Relaxed structures from a DFT study of the reaction N-H* + SiH3(NiPr2) → N-SiH3* + HNiPr2 (first ligand exchange) on β-Si3N4(0001) with 6.0 NH2 and 6.0 NH per nm²

They can include metastable forms and reference structures, such as a clean host or a free molecule. Learned potentials proposed many of the starting structures, and made any amorphous part.

A slab (H47N69Si46), relaxed in r2SCAN+rVV10 with the first 60 atoms held:
162
Lattice="13.1581 0 0 -6.5791 11.3953 0 0 0 27.5" pbc="T T F"
H 10.907 0.976 6
H 6.859 1.361 6
H 1.971 1.461 6
H 4.328 4.775 6
H 0.28 5.159 6
H 8.55 5.26 6
H -2.251 8.573 6
H 6.859 8.958 6
H 1.971 9.058 6
H 4.546 1.866 6.36
H -0.657 2.727 6.36
H 9.269 3.005 6.359
H -2.033 5.664 6.36
H 5.922 6.525 6.36
H 2.689 6.803 6.359
H 4.546 9.463 6.36
H -0.657 10.323 6.36
H -3.89 10.602 6.359
N 8.772 0 7.197
Si 10.487 0.212 7.197
Si 7.731 1.379 7.197
Si 1.52 2.207 7.197
N -0.203 2.392 7.197
N 4.609 2.426 7.197
N 8.752 2.779 7.197
N 2.193 3.798 7.197
Si 3.908 4.011 7.197
Si 1.152 5.177 7.197
Si 8.099 6.006 7.197
N -1.97 6.225 7.197
N 6.376 6.191 7.197
N 2.173 6.577 7.197
N -4.386 7.597 7.197
Si -2.672 7.809 7.197
Si 7.731 8.975 7.197
Si 1.52 9.804 7.197
N -0.203 9.989 7.197
N 4.609 10.023 7.197
N -4.406 10.375 7.197
N 4.386 0 8.649
N 10.985 1.02 8.649
N 1.97 1.372 8.649
N 6.783 1.406 8.649
Si 5.059 1.591 8.649
Si -1.152 2.42 8.649
Si 9.251 3.586 8.649
N -2.193 3.799 8.649
N 4.406 4.818 8.649
N 0.203 5.205 8.649
N 8.549 5.171 8.649
Si -1.52 5.389 8.649
Si 5.427 6.218 8.649
Si 2.672 7.384 8.649
N 4.386 7.597 8.649
N -2.173 8.617 8.649
N 1.97 8.969 8.649
N 6.782 9.003 8.649
Si 5.059 9.188 8.649
Si -1.152 10.017 8.649
Si -3.908 11.183 8.649
Si 10.492 0.201 10.102
Si 7.738 1.39 10.103
Si 1.506 2.208 10.102
N -0.219 2.392 10.094
N 4.619 2.414 10.095
N 8.76 2.792 10.094
N 2.193 3.799 10.131
Si 3.914 3.998 10.102
Si 1.159 5.189 10.102
Si 8.086 6.006 10.102
N -1.962 6.212 10.094
N 6.36 6.191 10.094
N 2.182 6.591 10.095
N -4.386 7.597 10.13
Si -2.665 7.797 10.102
Si 7.739 8.987 10.101
Si 1.505 9.804 10.102
N -0.219 9.988 10.094
N 4.617 10.01 10.095
N -4.399 10.389 10.094
N 2.193 11.394 10.134
N 4.384 0.002 11.646
N 10.989 1.003 11.556
N 1.952 1.377 11.556
N 6.797 1.418 11.558
Si 5.078 1.587 11.557
Si -1.164 2.409 11.556
Si 9.245 3.601 11.557
N -2.194 3.799 11.648
N 4.411 4.802 11.556
N 0.216 5.222 11.557
N 8.531 5.175 11.556
Si -1.505 5.386 11.556
Si 5.418 6.206 11.556
Si 2.67 7.4 11.555
N -2.169 8.6 11.556
N 1.949 8.971 11.559
N 6.796 9.016 11.556
Si 5.077 9.185 11.554
Si -1.166 10.007 11.553
Si -3.913 11.2 11.556
N 4.388 7.598 11.651
N -0.155 2.425 12.934
N 4.566 2.453 12.938
N 8.752 2.724 12.938
N 6.423 6.219 12.938
N -2.019 6.252 12.937
N 2.189 6.514 12.941
N -0.16 10.026 12.931
N 4.565 10.056 12.934
N -4.407 10.324 12.938
Si 10.478 0.235 13.024
Si 7.72 1.364 13.028
Si 1.539 2.208 13.02
Si 3.9 4.022 13.018
Si 1.144 5.157 13.019
Si 8.118 6.007 13.02
Si -2.681 7.826 13.02
Si 7.723 8.961 13.02
Si 1.53 9.812 13.018
N 2.195 3.798 13.182
N -4.387 7.598 13.184
N 2.195 11.393 13.199
H 4.16 1.82 13.626
H 9.506 2.683 13.624
H -0.497 3.097 13.62
H -2.432 5.619 13.621
H 2.974 6.415 13.587
H 6.082 6.895 13.62
H 4.216 9.417 13.642
H -3.652 10.283 13.622
H -0.506 10.693 13.62
H 1.822 7.937 14.337
N 10.92 1.147 14.42
N 6.722 1.291 14.43
N 2.098 1.378 14.428
N 4.335 4.935 14.422
N 0.144 5.096 14.425
N 8.679 5.176 14.427
N -2.238 8.727 14.426
N 1.985 8.937 14.434
N 6.722 8.893 14.43
H 11.9 1.354 14.547
H 1.784 0.429 14.568
H 6.066 2.039 14.596
H 8.367 4.226 14.568
H 5.315 5.137 14.559
H -0.523 5.844 14.554
H -1.258 8.924 14.567
H 6.091 9.663 14.597
H 10.497 0.828 15.28
H 7.187 0.995 15.277
H 2.042 1.917 15.281
H 3.898 4.621 15.277
H 0.64 4.895 15.283
H 8.633 5.713 15.281
H -2.677 8.414 15.281
H 7.216 8.64 15.275
Si 2.356 9.522 15.994
H 3.754 10.03 16.113
H 1.479 10.646 16.429
H 2.203 8.412 16.971

A slab (H47N69Si46), relaxed in r2SCAN+rVV10 with the first 60 atoms held:
162
Lattice="13.1581 0 0 -6.5791 11.3953 0 0 0 27.5" pbc="T T F"
H 10.907 0.976 6
H 6.859 1.361 6
H 1.971 1.461 6
H 4.328 4.775 6
H 0.28 5.159 6
H 8.55 5.26 6
H -2.251 8.573 6
H 6.859 8.958 6
H 1.971 9.058 6
H 4.546 1.866 6.36
H -0.657 2.727 6.36
H 9.269 3.005 6.359
H -2.033 5.664 6.36
H 5.922 6.525 6.36
H 2.689 6.803 6.359
H 4.546 9.463 6.36
H -0.657 10.323 6.36
H -3.89 10.602 6.359
N 8.772 0 7.197
Si 10.487 0.212 7.197
Si 7.731 1.379 7.197
Si 1.52 2.207 7.197
N -0.203 2.392 7.197
N 4.609 2.426 7.197
N 8.752 2.779 7.197
N 2.193 3.798 7.197
Si 3.908 4.011 7.197
Si 1.152 5.177 7.197
Si 8.099 6.006 7.197
N -1.97 6.225 7.197
N 6.376 6.191 7.197
N 2.173 6.577 7.197
N -4.386 7.597 7.197
Si -2.672 7.809 7.197
Si 7.731 8.975 7.197
Si 1.52 9.804 7.197
N -0.203 9.989 7.197
N 4.609 10.023 7.197
N -4.406 10.375 7.197
N 4.386 0 8.649
N 10.985 1.02 8.649
N 1.97 1.372 8.649
N 6.783 1.406 8.649
Si 5.059 1.591 8.649
Si -1.152 2.42 8.649
Si 9.251 3.586 8.649
N -2.193 3.799 8.649
N 4.406 4.818 8.649
N 0.203 5.205 8.649
N 8.549 5.171 8.649
Si -1.52 5.389 8.649
Si 5.427 6.218 8.649
Si 2.672 7.384 8.649
N 4.386 7.597 8.649
N -2.173 8.617 8.649
N 1.97 8.969 8.649
N 6.782 9.003 8.649
Si 5.059 9.188 8.649
Si -1.152 10.017 8.649
Si -3.908 11.183 8.649
Si 10.492 0.201 10.102
Si 7.738 1.39 10.103
Si 1.506 2.208 10.102
N -0.219 2.392 10.094
N 4.619 2.414 10.095
N 8.76 2.792 10.094
N 2.193 3.799 10.132
Si 3.914 3.998 10.102
Si 1.159 5.189 10.102
Si 8.086 6.006 10.102
N -1.962 6.212 10.094
N 6.361 6.191 10.094
N 2.182 6.59 10.095
N -4.386 7.597 10.131
Si -2.665 7.797 10.102
Si 7.739 8.987 10.102
Si 1.505 9.804 10.102
N -0.219 9.988 10.094
N 4.617 10.01 10.095
N -4.399 10.389 10.094
N 2.193 11.394 10.136
N 4.384 0.002 11.645
N 10.988 1.003 11.556
N 1.952 1.377 11.556
N 6.797 1.418 11.558
Si 5.078 1.587 11.557
Si -1.164 2.409 11.555
Si 9.245 3.601 11.557
N -2.193 3.799 11.648
N 4.411 4.802 11.556
N 0.216 5.222 11.557
N 8.531 5.175 11.556
Si -1.505 5.386 11.556
Si 5.418 6.206 11.556
Si 2.67 7.399 11.555
N -2.169 8.6 11.556
N 1.948 8.97 11.558
N 6.796 9.016 11.556
Si 5.077 9.185 11.555
Si -1.166 10.007 11.553
Si -3.913 11.2 11.555
N 4.388 7.598 11.651
N -0.154 2.426 12.933
N 4.566 2.452 12.938
N 8.752 2.724 12.937
N 6.423 6.218 12.938
N -2.018 6.252 12.937
N 2.19 6.514 12.941
N -0.16 10.027 12.931
N 4.562 10.055 12.936
N -4.406 10.324 12.938
Si 10.477 0.235 13.025
Si 7.72 1.365 13.028
Si 1.539 2.208 13.019
Si 3.9 4.022 13.018
Si 1.145 5.157 13.019
Si 8.118 6.007 13.021
Si -2.681 7.826 13.021
Si 7.724 8.961 13.02
Si 1.53 9.811 13.016
N 2.196 3.798 13.182
N -4.386 7.598 13.184
N 2.194 11.393 13.201
H 4.159 1.82 13.626
H 9.505 2.684 13.624
H -0.496 3.1 13.617
H -2.432 5.62 13.621
H 2.975 6.415 13.587
H 6.082 6.894 13.621
H 4.205 9.417 13.641
H -3.651 10.283 13.621
H -0.504 10.696 13.619
H 1.826 7.935 14.331
N 10.923 1.148 14.419
N 6.722 1.293 14.431
N 2.096 1.378 14.428
N 4.335 4.933 14.422
N 0.145 5.097 14.426
N 8.679 5.176 14.427
N -2.239 8.728 14.426
N 1.99 8.935 14.43
N 6.722 8.894 14.43
H 11.903 1.359 14.538
H 1.783 0.428 14.566
H 6.064 2.04 14.595
H 8.367 4.227 14.57
H 5.314 5.136 14.561
H -0.523 5.844 14.555
H -1.259 8.928 14.568
H 6.087 9.663 14.59
H 10.509 0.823 15.281
H 7.185 0.998 15.278
H 2.038 1.915 15.282
H 3.897 4.62 15.277
H 0.638 4.89 15.284
H 8.636 5.713 15.281
H -2.679 8.418 15.281
H 7.218 8.651 15.276
Si 2.277 9.524 16.007
H 3.63 10.133 16.16
H 1.308 10.57 16.44
H 2.187 8.391 16.964

A slab (H47N69Si46), relaxed in r2SCAN+rVV10 with the first 60 atoms held:
162
Lattice="13.1581 0 0 -6.5791 11.3953 0 0 0 27.5" pbc="T T F"
H 10.907 0.976 6
H 6.859 1.361 6
H 1.971 1.461 6
H 4.328 4.775 6
H 0.28 5.159 6
H 8.55 5.26 6
H -2.251 8.573 6
H 6.859 8.958 6
H 1.971 9.058 6
H 4.546 1.866 6.36
H -0.657 2.727 6.36
H 9.268 3.005 6.359
H -2.033 5.664 6.36
H 5.922 6.525 6.36
H 2.69 6.803 6.359
H 4.546 9.463 6.36
H -0.657 10.323 6.36
H -3.89 10.602 6.359
N 8.772 0 7.197
Si 10.487 0.212 7.197
Si 7.731 1.378 7.197
Si 1.52 2.207 7.197
N -0.203 2.392 7.197
N 4.609 2.426 7.197
N 8.752 2.779 7.197
N 2.193 3.798 7.197
Si 3.908 4.011 7.197
Si 1.152 5.177 7.197
Si 8.099 6.006 7.197
N -1.97 6.225 7.197
N 6.376 6.19 7.197
N 2.173 6.577 7.197
N -4.386 7.597 7.197
Si -2.672 7.809 7.197
Si 7.731 8.975 7.197
Si 1.52 9.804 7.197
N -0.203 9.989 7.197
N 4.609 10.023 7.197
N -4.406 10.375 7.197
N 4.386 0 8.649
N 10.985 1.02 8.649
N 1.97 1.372 8.649
N 6.782 1.406 8.649
Si 5.059 1.591 8.649
Si -1.152 2.42 8.649
Si 9.251 3.586 8.649
N -2.193 3.798 8.649
N 4.406 4.818 8.649
N 0.203 5.205 8.649
N 8.549 5.171 8.649
Si -1.52 5.39 8.649
Si 5.427 6.218 8.649
Si 2.672 7.384 8.649
N 4.386 7.597 8.649
N -2.173 8.617 8.649
N 1.97 8.969 8.649
N 6.782 9.003 8.649
Si 5.059 9.188 8.649
Si -1.152 10.017 8.649
Si -3.908 11.183 8.649
N 8.771 -0.001 10.135
Si 10.492 0.201 10.103
Si 7.738 1.391 10.104
Si 1.506 2.208 10.102
N -0.219 2.392 10.095
N 4.619 2.414 10.095
N 8.76 2.792 10.095
N 2.193 3.799 10.131
Si 3.914 3.998 10.102
Si 1.159 5.189 10.102
Si 8.086 6.006 10.102
N -1.962 6.212 10.095
N 6.36 6.19 10.095
N 2.182 6.59 10.095
N -4.386 7.597 10.131
Si -2.665 7.797 10.102
Si 7.738 8.987 10.102
Si 1.505 9.804 10.102
N -0.219 9.988 10.094
N 4.616 10.01 10.095
N -4.4 10.389 10.095
N 4.384 0.002 11.646
N 10.989 1.003 11.557
N 1.952 1.377 11.556
N 6.797 1.418 11.559
Si 5.077 1.587 11.557
Si -1.164 2.409 11.556
Si 9.245 3.601 11.557
N -2.194 3.799 11.649
N 4.411 4.802 11.556
N 0.216 5.222 11.557
N 8.531 5.175 11.557
Si -1.505 5.386 11.557
Si 5.418 6.206 11.556
Si 2.67 7.4 11.555
N -2.169 8.6 11.556
N 1.949 8.97 11.559
N 6.795 9.016 11.557
Si 5.077 9.185 11.555
Si -1.167 10.007 11.554
Si -3.913 11.2 11.556
N 4.388 7.598 11.651
N -0.155 2.426 12.935
N 4.565 2.453 12.938
N 8.753 2.723 12.938
N 6.423 6.219 12.938
N -2.018 6.253 12.937
N 2.188 6.515 12.941
N -0.16 10.026 12.931
N 4.562 10.055 12.935
N -4.406 10.323 12.938
Si 10.478 0.235 13.025
Si 7.72 1.365 13.028
Si 1.539 2.209 13.02
Si 3.9 4.022 13.018
Si 1.144 5.157 13.019
Si 8.118 6.007 13.021
Si -2.681 7.826 13.021
Si 7.723 8.961 13.021
Si 1.53 9.811 13.017
N 2.195 3.798 13.183
N -4.387 7.598 13.185
N 2.194 11.393 13.201
H 4.157 1.82 13.625
H 9.506 2.684 13.624
H -0.496 3.101 13.618
H -2.431 5.62 13.622
H 2.972 6.418 13.589
H 6.081 6.894 13.621
H 4.21 9.417 13.641
H -3.65 10.281 13.621
H -0.505 10.695 13.619
H 1.822 7.939 14.342
N 10.922 1.148 14.42
N 6.721 1.294 14.43
N 2.098 1.378 14.427
N 4.335 4.933 14.423
N 0.145 5.096 14.426
N 8.678 5.176 14.427
N -2.239 8.728 14.426
N 1.988 8.938 14.434
N 6.722 8.894 14.43
H 11.903 1.359 14.539
H 1.786 0.427 14.563
H 6.061 2.04 14.591
H 8.368 4.226 14.569
H 5.315 5.134 14.561
H -0.52 5.844 14.559
H -1.259 8.929 14.568
H 6.088 9.664 14.593
H 10.508 0.82 15.281
H 7.182 1 15.279
H 2.037 1.912 15.283
H 3.898 4.619 15.278
H 0.64 4.889 15.282
H 8.634 5.713 15.282
H -2.679 8.418 15.281
H 7.215 8.647 15.277
Si 2.303 9.536 16.001
H 3.678 10.099 16.145
H 1.374 10.624 16.422
H 2.175 8.421 16.975

A slab (H47N69Si46), relaxed in r2SCAN+rVV10 with the first 60 atoms held:
162
Lattice="13.1581 0 0 -6.5791 11.3953 0 0 0 27.5" pbc="T T F"
H 10.907 0.976 6
H 6.859 1.361 6
H 1.971 1.461 6
H 4.328 4.775 6
H 0.28 5.159 6
H 8.55 5.26 6
H -2.251 8.573 6
H 6.859 8.958 6
H 1.971 9.058 6
H 4.546 1.866 6.36
H -0.657 2.727 6.36
H 9.268 3.005 6.359
H -2.033 5.664 6.36
H 5.922 6.525 6.36
H 2.69 6.803 6.359
H 4.546 9.463 6.36
H -0.657 10.323 6.36
H -3.89 10.602 6.359
N 8.772 0 7.197
Si 10.487 0.212 7.197
Si 7.731 1.378 7.197
Si 1.52 2.207 7.197
N -0.203 2.392 7.197
N 4.609 2.426 7.197
N 8.752 2.779 7.197
N 2.193 3.798 7.197
Si 3.908 4.011 7.197
Si 1.152 5.177 7.197
Si 8.099 6.006 7.197
N -1.97 6.225 7.197
N 6.376 6.19 7.197
N 2.173 6.577 7.197
N -4.386 7.597 7.197
Si -2.672 7.809 7.197
Si 7.731 8.975 7.197
Si 1.52 9.804 7.197
N -0.203 9.989 7.197
N 4.609 10.023 7.197
N -4.406 10.375 7.197
N 4.386 0 8.649
N 10.985 1.02 8.649
N 1.97 1.372 8.649
N 6.782 1.406 8.649
Si 5.059 1.591 8.649
Si -1.152 2.42 8.649
Si 9.251 3.586 8.649
N -2.193 3.798 8.649
N 4.406 4.818 8.649
N 0.203 5.205 8.649
N 8.549 5.171 8.649
Si -1.52 5.39 8.649
Si 5.427 6.218 8.649
Si 2.672 7.384 8.649
N 4.386 7.597 8.649
N -2.173 8.617 8.649
N 1.97 8.969 8.649
N 6.782 9.003 8.649
Si 5.059 9.188 8.649
Si -1.152 10.017 8.649
Si -3.908 11.183 8.649
Si 10.492 0.201 10.102
Si 7.738 1.39 10.104
Si 1.505 2.208 10.102
N -0.219 2.392 10.095
N 4.619 2.414 10.096
N 8.76 2.792 10.095
N 2.193 3.799 10.13
Si 3.914 3.998 10.102
Si 1.159 5.189 10.102
Si 8.086 6.006 10.102
N -1.962 6.212 10.095
N 6.36 6.191 10.095
N 2.182 6.591 10.095
N -4.386 7.597 10.13
Si -2.665 7.798 10.102
Si 7.739 8.987 10.102
Si 1.505 9.803 10.102
N -0.219 9.988 10.094
N 4.617 10.01 10.095
N -4.4 10.389 10.095
N 2.193 11.394 10.133
N 4.384 0.002 11.646
N 10.989 1.003 11.557
N 1.952 1.377 11.556
N 6.797 1.418 11.558
Si 5.077 1.587 11.557
Si -1.164 2.409 11.557
Si 9.245 3.601 11.557
N -2.194 3.799 11.649
N 4.411 4.802 11.556
N 0.215 5.222 11.557
N 8.531 5.175 11.557
Si -1.506 5.386 11.557
Si 5.418 6.207 11.557
Si 2.669 7.4 11.555
N -2.17 8.6 11.556
N 1.948 8.971 11.559
N 6.796 9.016 11.556
Si 5.077 9.185 11.555
Si -1.167 10.007 11.553
Si -3.914 11.2 11.556
N 4.387 7.598 11.652
N -0.155 2.424 12.935
N 4.566 2.453 12.939
N 8.752 2.723 12.938
N 6.423 6.219 12.938
N -2.018 6.252 12.937
N 2.188 6.514 12.941
N -0.16 10.026 12.931
N 4.564 10.056 12.935
N -4.407 10.324 12.938
Si 10.478 0.235 13.025
Si 7.72 1.364 13.028
Si 1.538 2.208 13.02
Si 3.899 4.022 13.018
Si 1.144 5.156 13.019
Si 8.118 6.007 13.021
Si -2.681 7.826 13.021
Si 7.723 8.961 13.021
Si 1.529 9.812 13.018
N 2.195 3.797 13.183
N -4.387 7.598 13.184
N 2.194 11.393 13.199
H 4.159 1.82 13.627
H 9.505 2.684 13.624
H -0.497 3.097 13.621
H -2.431 5.62 13.622
H 2.973 6.415 13.588
H 6.082 6.894 13.621
H 4.213 9.417 13.642
H -3.652 10.283 13.622
H -0.508 10.69 13.621
H 1.821 7.938 14.336
N 10.919 1.146 14.422
N 6.722 1.292 14.431
N 2.097 1.378 14.428
N 4.335 4.934 14.422
N 0.144 5.096 14.426
N 8.679 5.176 14.427
N -2.238 8.727 14.427
N 1.983 8.938 14.435
N 6.723 8.894 14.431
H 1.783 0.429 14.568
H 11.899 1.353 14.551
H 6.065 2.039 14.595
H 8.368 4.226 14.567
H 5.315 5.136 14.559
H -0.523 5.844 14.554
H -1.257 8.92 14.572
H 6.09 9.663 14.595
H 10.493 0.828 15.281
H 7.189 0.999 15.278
H 2.04 1.916 15.282
H 3.9 4.619 15.278
H 0.64 4.896 15.283
H 8.633 5.712 15.282
H -2.682 8.416 15.28
H 7.217 8.645 15.277
Si 2.355 9.517 15.997
H 3.761 10.004 16.124
H 1.495 10.656 16.424
H 2.178 8.412 16.975
